Relaxed point defects in CuTa2Zn2N5 (Cmc21)

Each is one defect in a periodic cell, named by the atoms that it adds and removes. Nearby atoms may have rearranged, and its site needn't be the most stable one. Unless it was free, the lattice is the bulk crystal's, which may come from another functional.

N in place of one Ta atom (Cu8N41Ta15Zn16, charge +2, atomic moments summing to 1.7 μB), loosely relaxed in r2SCAN:
80
Lattice="-8.2394 -2.834 -5.3711 8.2394 2.834 -5.3711 8.2394 -8.502 0" pbc="T T T"
N 6.529 -6.491 -8.789
N 9.899 -6.518 -8.803
N 1.743 -3.658 -8.795
N 5.045 -9.418 -8.666
N 3.216 -6.56 -8.704
N 5.03 -3.745 -8.686
N 0.005 -0.961 -8.699
N 3.2 -0.864 -8.647
Cu 0.001 -4.595 -8.063
Ta 6.605 -4.645 -8.076
Ta -1.645 -1.853 -8.06
Ta 1.658 -1.836 -8.068
Zn 4.868 -7.528 -7.996
Cu 8.251 -7.496 -8.034
Ta 9.892 -4.759 -7.965
Zn 3.382 -4.689 -8.002
Zn 4.847 -1.865 -8.015
Zn 3.278 1.029 -7.952
N 1.684 -7.706 -6.276
N 7.937 -7.767 -6.188
N -1.709 -7.631 -6.129
N 6.544 -4.8 -6.123
N -1.728 -2.004 -6.084
N 1.705 -1.965 -6.088
N -5.047 -1.872 -6.081
N 6.499 0.834 -6.115
N 4.929 -7.518 -5.972
N 10.099 -5.206 -5.96
N -3.252 -4.712 -6.004
N -0.004 -4.737 -6.009
N 3.211 -4.715 -5.987
N 13.284 -4.689 -5.998
N 8.217 -1.947 -5.977
N 11.444 -1.883 -6.026
N 4.943 -1.809 -5.98
N 11.313 -7.258 -5.893
Cu 8.482 -3.975 -5.462
Ta 1.65 -9.47 -5.428
Ta -1.624 -9.446 -5.396
Ta 6.537 -6.653 -5.429
Ta -1.663 -3.858 -5.393
Ta 1.635 -3.821 -5.393
Zn 4.869 -3.738 -5.351
Cu -0.036 -0.962 -5.421
Ta 6.571 -1.005 -5.388
Ta 9.863 -1.01 -5.389
Cu 8.238 1.721 -5.366
Zn 4.842 -9.434 -5.341
Cu 0.056 -6.729 -5.343
Zn -3.376 -6.598 -5.339
Zn 3.264 -6.607 -5.323
Zn 13.26 -6.542 -5.289
N 10.54 -6.348 -5.281
Zn -4.898 -3.747 -5.331
Zn 11.679 -3.711 -5.331
Zn 3.279 -0.82 -5.299
N 10.293 -6.406 -3.967
N 6.552 -6.514 -3.439
N 8.273 -3.777 -3.382
N -1.723 -3.694 -3.426
N 1.716 -3.676 -3.426
N 6.495 -0.835 -3.422
N 4.977 -9.468 -3.309
N 3.174 -6.675 -3.271
N 0.057 -6.643 -3.275
N 5.034 -3.802 -3.331
N -0.029 -0.962 -3.345
N 3.195 -0.946 -3.306
Ta 9.91 -4.704 -2.877
Zn 4.879 -7.567 -2.657
Zn 3.364 -4.745 -2.678
Ta 6.623 -4.671 -2.732
Cu 0.008 -4.607 -2.667
Ta -1.682 -1.865 -2.719
Zn 4.851 -1.91 -2.658
Ta 1.628 -1.849 -2.703
Zn 3.344 0.955 -2.746
Cu 7.908 -7.628 -2.55
N 1.707 -2.004 -0.734
N 8.256 -7.572 -0.602

N in place of one Ta atom (Cu8N41Ta15Zn16, charge -2), loosely relaxed in r2SCAN:
80
Lattice="-8.2394 -2.834 -5.3711 8.2394 2.834 -5.3711 8.2394 -8.502 0" pbc="T T T"
N 6.594 -6.523 -8.804
N 1.74 -3.667 -8.795
N 3.277 -6.654 -8.696
N 5.047 -3.789 -8.688
N -0.029 -0.95 -8.698
N 3.19 -0.962 -8.698
Zn 3.405 -4.766 -8.061
Ta 6.645 -4.676 -8.091
Cu 0.002 -4.563 -8.093
Ta -1.682 -1.829 -8.093
Ta 1.619 -1.842 -8.079
Zn 3.116 1.006 -8.141
Zn 4.92 -7.565 -8.04
Cu 8.29 -7.373 -7.961
Zn 4.844 -1.906 -8.041
Ta 1.646 -7.412 -7.931
N 9.944 -4.612 -6.384
N -1.735 -7.696 -6.167
N 6.613 -4.843 -6.113
N -1.714 -1.98 -6.119
N 1.739 -2.01 -6.106
N 6.367 0.85 -6.078
N 2.834 0.934 -6.112
N 5.275 -7.547 -6.02
N 8.729 -7.518 -6.037
N 13.212 -4.776 -5.988
N -3.199 -4.723 -6.006
N 0.008 -4.683 -6.024
N 3.274 -4.682 -6.034
N -4.942 -1.893 -5.956
N 4.997 -1.874 -6.016
N 8.208 -1.826 -6.026
N 11.461 -1.849 -5.991
N 1.793 -7.441 -5.949
Ta 1.651 -9.44 -5.672
Ta 6.897 -6.677 -5.457
Ta -1.683 -9.528 -5.401
N 9.932 -7.499 -5.424
Cu -0.067 -6.725 -5.41
Zn 3.556 -6.574 -5.352
Zn 11.451 -3.863 -5.372
Ta -1.636 -3.814 -5.388
Ta 1.68 -3.846 -5.397
Zn 4.953 -3.795 -5.361
Ta 6.568 -0.974 -5.383
Ta 9.874 -0.987 -5.394
Cu 8.158 1.707 -5.384
Zn 4.894 -9.395 -5.314
Zn -3.346 -6.622 -5.339
Zn 12.824 -6.622 -5.334
Cu 8.446 -3.902 -5.322
Zn -4.865 -3.767 -5.342
Cu 0.013 -1.185 -5.338
Zn 3.35 -0.986 -5.306
N 1.663 -9.283 -3.665
N 6.582 -6.534 -3.535
N 3.344 -6.563 -3.382
N -0.056 -6.519 -3.36
N -1.772 -3.655 -3.423
N 1.752 -3.665 -3.434
N 6.485 -0.83 -3.413
N 4.944 -9.472 -3.288
N 13.201 -6.641 -3.344
N 5.049 -3.765 -3.339
N 8.209 -3.741 -3.31
N -0.054 -0.981 -3.318
N 3.197 -0.933 -3.311
Ta 1.67 -7.442 -2.858
Ta 6.616 -4.706 -2.761
Cu 8.145 -7.528 -2.655
N 9.84 -6.437 -2.656
Cu -0.022 -4.544 -2.699
Zn 4.857 -1.9 -2.65
Ta -1.719 -1.836 -2.671
Ta 1.617 -1.841 -2.71
Zn 3.272 0.979 -2.667
Zn 4.887 -7.555 -2.645
Zn 3.411 -4.747 -2.627
N 1.712 -1.979 -0.743
N 8.163 -7.627 -0.547

N in place of one Ta atom (Cu8N41Ta15Zn16, charge -4), loosely relaxed in r2SCAN:
80
Lattice="-8.2394 -2.834 -5.3711 8.2394 2.834 -5.3711 8.2394 -8.502 0" pbc="T T T"
N 6.589 -6.543 -8.805
N 1.748 -3.685 -8.784
N -0.026 -1.062 -8.764
N 3.273 -6.674 -8.679
N 5.068 -3.831 -8.677
N 3.192 -0.983 -8.702
Cu -0.008 -4.608 -8.153
Ta 1.617 -1.853 -8.066
Ta -1.684 -1.849 -8.091
Zn 3.143 1.005 -8.073
Zn 4.93 -7.584 -8.016
Zn 3.418 -4.785 -8.044
Ta 6.677 -4.702 -8.019
Zn 4.842 -1.938 -8.034
Ta 1.644 -7.434 -7.909
Cu 8.293 -7.115 -7.794
N 9.999 -4.555 -6.347
N -1.719 -7.687 -6.174
N 6.521 -4.83 -6.061
N -0.003 -4.693 -6.059
N -1.733 -2.042 -6.121
N 1.664 -2.021 -6.093
N 6.377 0.836 -6.105
N 2.963 0.905 -6.086
N 5.201 -7.545 -6.013
N -3.226 -4.755 -6.014
N 3.246 -4.681 -6.027
N 13.245 -4.748 -5.985
N -4.939 -1.91 -5.955
N 4.998 -1.896 -6.014
N 8.213 -1.819 -6.035
N 11.459 -1.84 -5.975
N 1.803 -7.445 -5.928
N 8.822 -7.339 -5.9
Ta 1.665 -9.451 -5.639
Cu -0.109 -0.835 -5.599
Cu 8.298 -3.992 -5.537
Ta -1.653 -9.519 -5.394
Cu -0.051 -6.73 -5.43
Ta 6.902 -6.744 -5.424
Zn 12.813 -6.61 -5.368
Ta -1.656 -3.856 -5.401
Ta 1.653 -3.847 -5.398
Ta 6.557 -0.983 -5.391
Ta 9.871 -0.975 -5.387
Zn 3.32 -0.916 -5.367
Cu 8.163 1.672 -5.431
Zn 4.903 -9.396 -5.334
N 10.041 -7.22 -5.345
Zn -3.33 -6.643 -5.322
Zn 3.563 -6.568 -5.325
Zn 11.498 -3.854 -5.34
Zn -4.873 -3.778 -5.337
Zn 4.919 -3.798 -5.338
N 1.686 -9.289 -3.626
N 6.603 -6.558 -3.47
N 13.21 -6.652 -3.355
N 3.337 -6.56 -3.357
N -0.049 -6.533 -3.374
N 8.235 -3.789 -3.362
N -1.787 -3.678 -3.437
N 1.74 -3.661 -3.434
N -0.067 -1.021 -3.423
N 6.46 -0.852 -3.417
N 4.961 -9.472 -3.306
N 5.042 -3.784 -3.32
N 3.192 -0.941 -3.335
Ta 1.671 -7.438 -2.814
Ta 6.631 -4.72 -2.77
Cu 8.177 -7.633 -2.655
Cu -0.027 -4.552 -2.723
Ta -1.709 -1.851 -2.702
Zn 4.829 -1.914 -2.664
Ta 1.602 -1.826 -2.741
Zn 3.261 0.975 -2.698
Zn 4.9 -7.56 -2.646
N 9.823 -6.455 -2.588
Zn 3.403 -4.745 -2.611
N 1.718 -1.985 -0.771
N 8.187 -7.639 -0.527

N in place of one Ta atom (Cu8N41Ta15Zn16, charge +1, atomic moments summing to 0.9 μB), loosely relaxed in r2SCAN:
80
Lattice="-8.2394 -2.834 -5.3711 8.2394 2.834 -5.3711 8.2394 -8.502 0" pbc="T T T"
N 6.486 -6.477 -8.835
N 9.903 -6.517 -8.807
N 1.741 -3.646 -8.795
N 5.044 -9.416 -8.669
N 3.214 -6.556 -8.702
N 5.029 -3.741 -8.683
N -0.002 -0.939 -8.701
N 3.197 -0.859 -8.651
Ta 6.606 -4.657 -8.083
Cu 0 -4.59 -8.068
Ta -1.64 -1.838 -8.055
Ta 1.642 -1.816 -8.067
Zn 4.88 -7.522 -7.997
Ta 9.882 -4.767 -7.965
Zn 3.38 -4.681 -8.004
Zn 4.839 -1.866 -8.014
Zn 3.277 1.031 -7.951
Cu 8.306 -7.468 -7.923
N 1.689 -7.709 -6.278
N 7.97 -7.751 -6.096
N -1.716 -7.627 -6.138
N 6.545 -4.785 -6.132
N -1.76 -2.022 -6.088
N 1.719 -1.964 -6.094
N -5.052 -1.876 -6.081
N 6.491 0.829 -6.12
N 4.936 -7.526 -5.978
N 10.106 -5.202 -5.956
N -3.256 -4.718 -6.007
N -0.004 -4.74 -6.012
N 3.209 -4.714 -5.989
N 13.277 -4.695 -6.012
N 8.217 -1.945 -5.977
N 11.444 -1.884 -6.026
N 4.941 -1.807 -5.978
N 11.317 -7.254 -5.891
Cu 8.494 -3.977 -5.469
Ta -1.627 -9.451 -5.41
Ta 1.644 -9.477 -5.425
Cu 0.054 -6.747 -5.352
Ta 6.56 -6.662 -5.431
Ta -1.664 -3.859 -5.394
Ta 1.631 -3.816 -5.398
Zn 4.882 -3.746 -5.363
Cu -0.05 -1.038 -5.434
Ta 6.569 -1.001 -5.388
Ta 9.863 -1.008 -5.387
Cu 8.245 1.734 -5.37
Zn 4.838 -9.431 -5.345
Zn -3.375 -6.598 -5.335
Zn 3.276 -6.609 -5.331
Zn 13.264 -6.54 -5.289
N 10.545 -6.343 -5.279
Zn -4.899 -3.748 -5.332
Zn 11.686 -3.711 -5.328
Zn 3.275 -0.817 -5.299
N 10.299 -6.402 -3.964
N 6.552 -6.506 -3.432
N 8.275 -3.771 -3.384
N -1.734 -3.703 -3.425
N 1.719 -3.684 -3.43
N 6.492 -0.825 -3.425
N 4.976 -9.468 -3.313
N 3.167 -6.679 -3.274
N 0.056 -6.644 -3.279
N 5.03 -3.801 -3.335
N -0.033 -0.975 -3.325
N 3.19 -0.943 -3.307
Ta 9.91 -4.703 -2.876
Zn 4.877 -7.569 -2.669
Zn 3.361 -4.751 -2.682
Ta 6.622 -4.667 -2.737
Cu 0.004 -4.604 -2.659
Ta -1.683 -1.872 -2.723
Ta 1.622 -1.855 -2.706
Zn 4.847 -1.907 -2.66
Zn 3.346 0.955 -2.744
Cu 7.914 -7.622 -2.548
N 1.71 -2.012 -0.739
N 8.262 -7.584 -0.606

N in place of one Ta atom (Cu8N41Ta15Zn16, charge -1, atomic moments summing to 0.8 μB), loosely relaxed in r2SCAN:
80
Lattice="-8.2394 -2.834 -5.3711 8.2394 2.834 -5.3711 8.2394 -8.502 0" pbc="T T T"
N 6.584 -6.512 -8.781
N 1.738 -3.669 -8.792
N 3.267 -6.652 -8.696
N 5.039 -3.784 -8.685
N -0.028 -0.953 -8.687
N 3.194 -0.955 -8.679
Zn 3.166 1.005 -8.174
Cu 8.377 -7.438 -8.112
Zn 3.398 -4.765 -8.056
Ta 6.635 -4.664 -8.089
Cu -0.003 -4.557 -8.078
Ta -1.682 -1.839 -8.08
Ta 1.625 -1.849 -8.074
Zn 4.909 -7.556 -8.036
Zn 4.851 -1.903 -8.037
Ta 1.642 -7.423 -7.947
N 9.919 -4.611 -6.375
N -1.738 -7.692 -6.152
N 8.711 -7.501 -6.114
N 6.615 -4.849 -6.106
N -1.718 -1.979 -6.109
N 1.737 -2.006 -6.1
N 2.827 0.947 -6.102
N 6.367 0.853 -6.073
N 1.789 -7.462 -5.961
N 5.264 -7.541 -6.015
N 13.205 -4.761 -5.985
N -3.203 -4.723 -5.997
N 0.006 -4.686 -6.015
N 3.271 -4.685 -6.028
N 5.001 -1.877 -6.013
N 11.457 -1.853 -5.989
N 8.209 -1.833 -6.018
N -4.94 -1.896 -5.947
Ta 1.651 -9.448 -5.678
N 9.896 -7.47 -5.539
Ta -1.69 -9.519 -5.388
Cu -0.051 -6.723 -5.433
Ta 6.865 -6.667 -5.438
Zn 11.446 -3.857 -5.378
Ta -1.639 -3.817 -5.38
Ta 1.677 -3.848 -5.391
Zn 4.941 -3.792 -5.352
Ta 6.57 -0.975 -5.379
Ta 9.875 -0.985 -5.393
Cu 8.159 1.71 -5.383
Zn 4.896 -9.395 -5.311
Zn -3.358 -6.619 -5.336
Zn 3.542 -6.573 -5.35
Zn 12.891 -6.598 -5.31
Cu 8.459 -3.898 -5.299
Zn -4.868 -3.772 -5.336
Cu 0.009 -1.206 -5.335
Zn 3.355 -1.018 -5.297
N 1.679 -9.3 -3.655
N 6.57 -6.527 -3.528
N 3.33 -6.564 -3.379
N -0.053 -6.535 -3.373
N -1.765 -3.653 -3.415
N 1.744 -3.663 -3.428
N 6.486 -0.833 -3.409
N 4.956 -9.46 -3.286
N 13.209 -6.635 -3.328
N 5.044 -3.764 -3.331
N 8.202 -3.737 -3.305
N -0.05 -0.972 -3.319
N 3.197 -0.929 -3.312
Ta 1.666 -7.447 -2.851
Cu 8.15 -7.512 -2.664
N 9.858 -6.457 -2.68
Ta 6.608 -4.697 -2.746
Cu -0.019 -4.568 -2.692
Ta -1.71 -1.834 -2.67
Ta 1.618 -1.838 -2.707
Zn 3.297 0.97 -2.65
Zn 4.879 -7.547 -2.642
Zn 3.4 -4.745 -2.626
Zn 4.855 -1.898 -2.641
N 1.709 -1.974 -0.739
N 8.155 -7.618 -0.551

N in place of one Ta atom (Cu8N41Ta15Zn16, charge -3, atomic moments summing to 0.7 μB), loosely relaxed in r2SCAN:
80
Lattice="-8.2394 -2.834 -5.3711 8.2394 2.834 -5.3711 8.2394 -8.502 0" pbc="T T T"
N 6.58 -6.515 -8.802
N 1.738 -3.668 -8.791
N 3.274 -6.66 -8.684
N 5.055 -3.8 -8.682
N -0.033 -0.987 -8.716
N 3.187 -0.971 -8.699
Zn 3.408 -4.769 -8.053
Ta 6.654 -4.68 -8.063
Cu -0.003 -4.594 -8.128
Ta -1.689 -1.838 -8.101
Ta 1.615 -1.842 -8.066
Zn 3.126 1.004 -8.08
Zn 4.921 -7.577 -8.026
Zn 4.84 -1.912 -8.035
Ta 1.649 -7.424 -7.906
Cu 8.304 -7.261 -7.915
N 9.977 -4.584 -6.361
N -1.725 -7.69 -6.169
N 6.575 -4.846 -6.09
N -1.726 -2.002 -6.128
N 1.708 -2.031 -6.096
N 6.375 0.843 -6.089
N 2.887 0.905 -6.08
N 5.255 -7.556 -6.019
N 8.721 -7.501 -5.98
N 13.233 -4.76 -5.985
N -3.209 -4.735 -6.012
N -0.001 -4.686 -6.044
N 3.265 -4.687 -6.03
N -4.94 -1.903 -5.955
N 4.995 -1.887 -6.013
N 8.21 -1.82 -6.038
N 11.462 -1.844 -5.979
N 1.807 -7.438 -5.925
Ta 1.663 -9.442 -5.652
Cu 8.33 -3.931 -5.48
Cu -0.029 -1.003 -5.479
Ta -1.667 -9.522 -5.395
N 9.959 -7.317 -5.373
Cu -0.052 -6.729 -5.434
Ta 6.912 -6.708 -5.444
Zn 12.773 -6.608 -5.354
Ta 1.669 -3.855 -5.395
Zn 11.477 -3.859 -5.352
Ta -1.645 -3.824 -5.399
Ta 6.56 -0.979 -5.389
Ta 9.872 -0.981 -5.392
Cu 8.16 1.693 -5.397
Zn 4.898 -9.399 -5.317
Zn -3.337 -6.628 -5.333
Zn 3.577 -6.576 -5.34
Zn -4.869 -3.773 -5.336
Zn 4.935 -3.796 -5.349
Zn 3.328 -0.929 -5.349
N 1.679 -9.286 -3.638
N 6.607 -6.548 -3.506
N 3.348 -6.564 -3.369
N 13.201 -6.644 -3.357
N -0.052 -6.533 -3.376
N -1.777 -3.664 -3.433
N 1.751 -3.669 -3.431
N -0.055 -1.003 -3.362
N 6.474 -0.843 -3.417
N 4.954 -9.473 -3.292
N 5.053 -3.78 -3.332
N 8.232 -3.772 -3.343
N 3.194 -0.942 -3.322
Ta 1.676 -7.441 -2.832
Ta 6.635 -4.713 -2.764
Cu -0.021 -4.549 -2.726
Zn 4.843 -1.912 -2.662
Ta -1.711 -1.842 -2.681
Ta 1.613 -1.839 -2.724
Zn 3.269 0.972 -2.681
Zn 4.9 -7.56 -2.643
Cu 8.169 -7.581 -2.639
N 9.836 -6.445 -2.609
Zn 3.415 -4.749 -2.615
N 1.713 -1.982 -0.754
N 8.179 -7.632 -0.53

Cu in place of one N atom (Cu9N39Ta16Zn16, charge +2), loosely relaxed in r2SCAN:
80
Lattice="-8.2394 -2.834 -5.3711 8.2394 2.834 -5.3711 8.2394 -8.502 0" pbc="T T T"
N 9.903 -6.485 -8.864
N 6.534 -6.481 -8.798
N 1.696 -3.686 -8.787
N 3.228 -6.608 -8.715
N 5.013 -3.793 -8.681
N 3.182 -0.969 -8.712
N -0.03 -0.948 -8.677
N 5.031 -9.405 -8.532
Zn 3.295 0.963 -8.458
Ta 6.603 -4.653 -8.065
Ta 9.875 -4.673 -8.096
Cu -0.046 -4.586 -8.06
Ta 1.611 -1.864 -8.076
Zn 4.878 -7.47 -7.959
Cu 8.229 -7.419 -8.044
Zn 3.349 -4.728 -8.022
Ta -1.632 -1.867 -8.012
Zn 4.834 -1.915 -8.04
Cu 4.148 0.612 -6.257
N 1.731 -7.647 -6.205
N -1.714 -7.582 -6.143
N 10.024 -4.94 -6.124
N 6.532 -4.825 -6.094
N 1.665 -2.059 -6.109
N -1.706 -2.009 -6.053
N 6.299 0.838 -6.118
N 8.332 -7.56 -6.006
N 5.06 -7.52 -5.963
N -0.049 -4.763 -6.009
N -3.253 -4.723 -5.983
N 3.189 -4.741 -6.008
N 13.287 -4.584 -6.035
N -5.035 -1.893 -5.999
N 4.942 -1.892 -5.996
N 8.169 -1.901 -5.994
N 11.415 -1.861 -6.013
Ta 1.621 -9.465 -5.471
Ta 10 -6.758 -5.467
Ta -1.602 -9.387 -5.403
Zn 4.884 -9.425 -5.409
Cu 0.025 -6.759 -5.362
Ta 6.656 -6.655 -5.387
Ta -1.674 -3.856 -5.365
Ta 1.597 -3.892 -5.378
Cu 8.288 -3.929 -5.416
Zn -4.93 -3.815 -5.386
Zn 11.589 -3.734 -5.351
Ta 6.529 -1.007 -5.378
Ta 9.824 -1.014 -5.379
Cu 8.12 1.787 -5.362
Zn -3.396 -6.612 -5.33
Zn 3.362 -6.615 -5.341
Zn 4.85 -3.826 -5.349
Cu 0.016 -1.043 -5.342
Zn 3.231 -1.24 -5.167
Zn 13.417 -6.217 -5.038
N 9.998 -6.553 -3.547
N 4.996 -9.413 -3.358
N 6.542 -6.49 -3.428
N 8.262 -3.76 -3.362
N -1.775 -3.668 -3.397
N 1.694 -3.684 -3.415
N 6.46 -0.837 -3.427
N 0.003 -6.577 -3.306
N 3.204 -6.612 -3.32
N 5.011 -3.783 -3.339
N -0.038 -0.928 -3.289
N 3.176 -0.976 -3.224
Ta 9.893 -4.698 -2.799
Zn 4.881 -7.526 -2.679
Cu 8.281 -7.392 -2.696
Zn 3.357 -4.718 -2.655
Cu -0.035 -4.554 -2.665
Ta 6.608 -4.642 -2.741
Ta 1.572 -1.871 -2.66
Ta -1.691 -1.83 -2.729
Zn 3.368 0.919 -2.662
Zn 4.863 -1.927 -2.617
N 8.22 -7.558 -0.658
N 1.616 -2 -0.694

Cu in place of one N atom (Cu9N39Ta16Zn16, charge -2), loosely relaxed in r2SCAN:
80
Lattice="-8.2394 -2.834 -5.3711 8.2394 2.834 -5.3711 8.2394 -8.502 0" pbc="T T T"
N -0.039 -1.194 -8.876
N 6.639 -6.564 -8.767
N 1.76 -3.684 -8.784
N 3.307 -6.629 -8.71
Cu 9.334 -6.384 -8.688
N 5.065 -3.85 -8.676
N 3.306 -1.035 -8.722
Ta 6.668 -4.706 -8.062
Ta 1.695 -1.828 -8.102
Zn 3.133 0.928 -8.138
Zn 4.942 -7.58 -8.011
Zn 3.402 -4.768 -8.016
Cu 0.005 -4.596 -8.036
Zn 4.927 -1.952 -8.011
Ta -1.686 -1.87 -8.042
Ta 9.788 -4.131 -7.897
Cu 8.3 -8.198 -7.647
N 1.711 -7.593 -6.344
N -1.649 -7.657 -6.095
N 6.502 -4.823 -6.103
N -1.766 -2.025 -6.058
N 1.778 -1.977 -6.13
N 6.463 0.846 -6.128
N 4.966 -7.565 -5.985
N -3.171 -4.734 -6
N 0.034 -4.718 -5.995
N 3.227 -4.71 -6.008
N 13.323 -4.695 -5.997
N 10.024 -4.621 -5.999
N -4.991 -1.913 -6.038
N 5.044 -1.895 -5.992
N 8.253 -1.847 -5.953
N 3.27 0.978 -6.048
Ta 1.601 -9.475 -5.76
N 8.117 -7.605 -5.819
Ta 9.865 -6.587 -5.807
Cu 8.24 1.677 -5.543
Ta -1.572 -9.492 -5.367
Zn 3.273 -6.634 -5.366
Cu 8.192 -3.902 -5.39
Zn -4.823 -3.76 -5.351
Ta -1.611 -3.842 -5.357
Ta 1.663 -3.801 -5.405
Cu -0.004 -1.153 -5.409
Ta 6.594 -0.969 -5.374
Ta 9.92 -0.966 -5.375
Zn 3.386 -0.887 -5.368
Zn 4.826 -9.442 -5.317
Ta 6.518 -6.655 -5.342
Zn -3.291 -6.607 -5.309
Zn 13.097 -6.57 -5.342
Zn 4.875 -3.773 -5.327
Zn 11.719 -3.713 -5.326
Cu 0.155 -6.883 -5.195
N 9.936 -6.535 -3.728
N 3.246 -6.58 -3.363
N 6.515 -6.505 -3.379
N -1.725 -3.66 -3.392
N 1.779 -3.608 -3.444
N 6.496 -0.869 -3.411
N 4.939 -9.471 -3.301
N 13.242 -6.645 -3.329
N -0.153 -6.321 -3.286
N 5.048 -3.763 -3.306
N 8.227 -3.754 -3.334
N -0.03 -0.941 -3.344
N 3.216 -0.93 -3.346
Ta 9.91 -4.725 -2.933
Zn 3.261 0.993 -2.756
Cu 8.453 -7.414 -2.674
Ta 6.622 -4.676 -2.694
Ta -1.691 -1.819 -2.712
Ta 1.634 -1.795 -2.709
Zn 4.825 -7.575 -2.644
Zn 3.417 -4.691 -2.649
Cu 0.076 -4.426 -2.632
Zn 4.86 -1.88 -2.646
N 8.191 -7.659 -0.71
N 1.788 -1.984 -0.744
N 3.271 -4.659 -0.62

Cu in place of one N atom (Cu9N39Ta16Zn16, charge -4), loosely relaxed in r2SCAN:
80
Lattice="-8.2394 -2.834 -5.3711 8.2394 2.834 -5.3711 8.2394 -8.502 0" pbc="T T T"
N 6.379 -6.43 -8.928
N 3.293 -6.634 -8.677
N 1.829 -3.831 -8.697
N 5.071 -3.774 -8.665
N 3.15 -1.004 -8.716
Cu 8.25 -6.853 -8.587
N -0.02 -0.617 -8.388
Ta -1.59 -1.883 -8.189
Ta 1.537 -1.882 -8.188
Cu -0.024 -4.516 -8.145
Zn 4.954 -7.618 -8.01
Zn 3.461 -4.765 -7.978
Ta 6.651 -4.672 -8.019
Ta 9.856 -4.673 -8.041
Zn 4.824 -1.908 -7.987
Zn 3.304 0.896 -8.029
Cu 8.202 -8.159 -6.69
N -1.713 -2.088 -6.186
N 1.677 -2.116 -6.18
N -1.75 -7.608 -6.12
N 1.799 -7.6 -6.134
N 6.407 -4.734 -6.069
N 10.066 -4.735 -6.09
N -5.007 -1.914 -6.061
N 6.402 0.8 -6.131
N 5.182 -7.599 -6.025
N -0.03 -4.79 -6.021
N 3.233 -4.756 -5.973
N 13.277 -4.762 -6.048
N -3.272 -4.742 -5.978
N 8.199 -1.971 -5.951
N 11.414 -1.855 -5.962
N 4.977 -1.841 -5.976
N 3.043 0.921 -6.05
Ta 1.643 -9.465 -5.509
Zn 4.922 -9.464 -5.408
Cu 0.027 -6.775 -5.372
Zn 12.96 -6.636 -5.399
Ta 9.704 -6.539 -5.353
Cu 8.237 -4.014 -5.41
Ta -1.666 -3.872 -5.416
Ta 1.618 -3.906 -5.397
Zn -4.929 -3.778 -5.359
Zn 3.263 -0.927 -5.392
Zn -3.403 -6.618 -5.294
Zn 3.526 -6.646 -5.337
Ta 6.756 -6.537 -5.333
Zn 4.816 -3.721 -5.297
Zn 11.684 -3.747 -5.323
Ta 6.596 -1.015 -5.288
Ta 9.797 -1.019 -5.274
Cu 0.152 -1.346 -5.11
Cu 8.197 1.145 -5.05
N 1.878 -9.273 -3.563
N 4.986 -9.488 -3.358
N 13.294 -6.671 -3.385
N 6.422 -6.446 -3.385
N 10.057 -6.444 -3.407
N -1.778 -3.706 -3.45
N 1.719 -3.726 -3.432
N 3.203 -6.631 -3.33
N 0.011 -6.534 -3.294
N 4.963 -3.792 -3.28
N 8.246 -3.736 -3.313
N 3.138 -0.961 -3.343
N 6.364 -0.993 -3.337
N -0.064 -0.943 -3.208
Cu 8.243 -7.338 -2.943
Zn 4.843 -7.599 -2.684
Ta 6.584 -4.623 -2.704
Ta 9.917 -4.623 -2.719
Ta -1.709 -1.888 -2.695
Ta 1.598 -1.892 -2.71
Zn 3.393 0.918 -2.698
Zn 3.331 -4.771 -2.602
Cu -0.043 -4.552 -2.63
Zn 4.751 -1.925 -2.61
N 8.258 -7.426 -0.9
N 1.727 -2.042 -0.774
Ta 6.628 -6.649 -0.132

Cu in place of one N atom (Cu9N39Ta16Zn16, charge +1, atomic moments summing to 0.6 μB), loosely relaxed in r2SCAN:
80
Lattice="-8.2394 -2.834 -5.3711 8.2394 2.834 -5.3711 8.2394 -8.502 0" pbc="T T T"
N 9.864 -6.466 -8.947
N 6.545 -6.48 -8.804
N 1.702 -3.681 -8.775
N 3.245 -6.602 -8.729
N 5.016 -3.778 -8.675
N -0.028 -0.945 -8.668
N 3.173 -0.932 -8.713
N 5.05 -9.402 -8.533
Zn 3.228 1.03 -8.293
Ta 6.605 -4.652 -8.067
Ta 9.881 -4.694 -8.087
Cu -0.046 -4.595 -8.068
Ta 1.623 -1.85 -8.074
Zn 4.886 -7.468 -7.968
Cu 8.252 -7.404 -8.025
Zn 3.355 -4.73 -8.021
Ta -1.624 -1.87 -8.007
Zn 4.811 -1.894 -8.029
N 1.74 -7.638 -6.231
Cu 4.152 0.601 -6.202
N -1.709 -7.581 -6.149
N 10.021 -4.923 -6.119
N 6.525 -4.825 -6.099
N 1.676 -2.065 -6.109
N 6.301 0.853 -6.124
N 8.325 -7.582 -6.008
N 5.062 -7.521 -5.973
N -0.042 -4.761 -6.011
N -3.25 -4.726 -5.973
N 3.195 -4.744 -6.007
N 13.296 -4.578 -6.045
N -1.698 -2.018 -6.05
N -5.019 -1.897 -6.04
N 4.924 -1.889 -5.981
N 8.154 -1.896 -5.986
N 11.414 -1.858 -6.011
Ta 1.63 -9.472 -5.527
Ta 10.028 -6.802 -5.514
Ta -1.593 -9.387 -5.411
Zn 4.869 -9.432 -5.413
Cu 0.025 -6.754 -5.368
Ta 6.658 -6.659 -5.396
Ta -1.669 -3.861 -5.358
Ta 1.605 -3.891 -5.375
Cu 8.3 -3.931 -5.439
Zn -4.925 -3.789 -5.377
Zn 11.587 -3.742 -5.369
Ta 6.51 -0.997 -5.379
Ta 9.818 -1.024 -5.364
Cu 8.108 1.795 -5.351
Zn -3.398 -6.613 -5.323
Zn 3.361 -6.622 -5.343
Zn 4.847 -3.813 -5.348
Cu 0.034 -1.059 -5.329
Zn 3.188 -1.173 -5.123
Zn 13.431 -6.211 -5.04
N 10.024 -6.543 -3.553
N 4.99 -9.41 -3.394
N 6.544 -6.497 -3.439
N 8.258 -3.768 -3.374
N -1.782 -3.676 -3.391
N 1.688 -3.703 -3.408
N 6.455 -0.84 -3.426
N 0.011 -6.587 -3.303
N 3.204 -6.618 -3.326
N 5.012 -3.79 -3.337
N -0.04 -0.94 -3.278
N 3.168 -1.015 -3.161
Ta 9.906 -4.704 -2.825
Zn 4.878 -7.54 -2.688
Cu 8.303 -7.391 -2.715
Zn 3.355 -4.728 -2.654
Ta 6.613 -4.652 -2.748
Cu -0.04 -4.565 -2.66
Ta -1.715 -1.825 -2.739
Zn 3.365 0.919 -2.712
Ta 1.559 -1.896 -2.632
Zn 4.867 -1.937 -2.606
N 8.213 -7.567 -0.678
N 1.608 -2.01 -0.662
